Relaxed crystal structures

Mg2MnO4 (Cmmm), relaxed in r2SCAN+U:
{"group": "Cmmm", "cell": {"a": 5.943, "b": 8.34, "c": 2.906}, "sites": [["Mn", "2a", 0, 0, 0], ["Mg", "4f", 0.25, 0.25, 0.5], ["O", "4i", 0, 0.2277, 0], ["O", "4h", 0.211, 0, 0.5]]}

BeMnO3 (C2/m), relaxed in r2SCAN+U:
{"group": "C2/m", "cell": {"a": 11.502, "b": 2.807, "c": 5.363, "beta": 102.69}, "sites": [["Mn", "4i", 0.3481, 0, 0.6859], ["Be", "4i", 0.0804, 0, 0.7921], ["O", "4i", 0.8421, 0, 0.9088], ["O", "4i", 0.5094, 0, 0.7486], ["O", "4i", 0.8303, 0, 0.427]]}

Be2MnO4 (C2/m), relaxed in r2SCAN+U:
{"group": "C2/m", "cell": {"a": 9.496, "b": 2.813, "c": 4.496, "beta": 103.74}, "sites": [["Mn", "2a", 0, 0, 0], ["Be", "4i", 0.3323, 0, 0.4295], ["O", "4i", 0.148, 0, 0.376], ["O", "4i", 0.5945, 0, 0.8497]]}

Be2MnO4 (Cmmm), relaxed in r2SCAN+U:
{"group": "Cmmm", "cell": {"a": 5.222, "b": 7.663, "c": 2.745}, "sites": [["Mn", "2a", 0, 0, 0], ["Be", "4j", 0, 0.3435, 0.5], ["O", "4i", 0, 0.2424, 0], ["O", "4h", 0.2599, 0, 0.5]]}

MnAl2O5 (C2/m), relaxed in r2SCAN+U:
{"group": "C2/m", "cell": {"a": 9.555, "b": 2.802, "c": 7.022, "beta": 124.5}, "sites": [["Mn", "2a", 0, 0, 0], ["Al", "4i", 0.5918, 0, 0.4085], ["O", "4i", 0.42, 0, 0.094], ["O", "4i", 0.1818, 0, 0.3248], ["O", "2c", 0, 0, 0.5]]}

Mn2Al2O7 (C2/m), relaxed in r2SCAN+U:
{"group": "C2/m", "cell": {"a": 9.535, "b": 2.82, "c": 8.218, "beta": 91.83}, "sites": [["Mn", "4i", 0.7873, 0, 0.1457], ["Al", "4i", 0.3676, 0, 0.4365], ["O", "4i", 0.4056, 0, 0.2149], ["O", "4i", 0.7421, 0, 0.376], ["O", "4i", 0.1655, 0, 0.0754], ["O", "2c", 0, 0, 0.5]]}

MnSiO4 (C2/m), relaxed in r2SCAN+U:
{"group": "I2/m", "cell": {"a": 9.527, "b": 2.757, "c": 9.433, "beta": 91.46}, "sites": [["Mn", "4i", 0.3508, 0, 0.1664], ["Si", "4i", 0.8301, 0, 0.3471], ["O", "4i", 0.1522, 0, 0.1993], ["O", "4i", 0.7918, 0, 0.1584], ["O", "4i", 0.5497, 0, 0.1634], ["O", "4i", 0.838, 0, 0.5326]]}
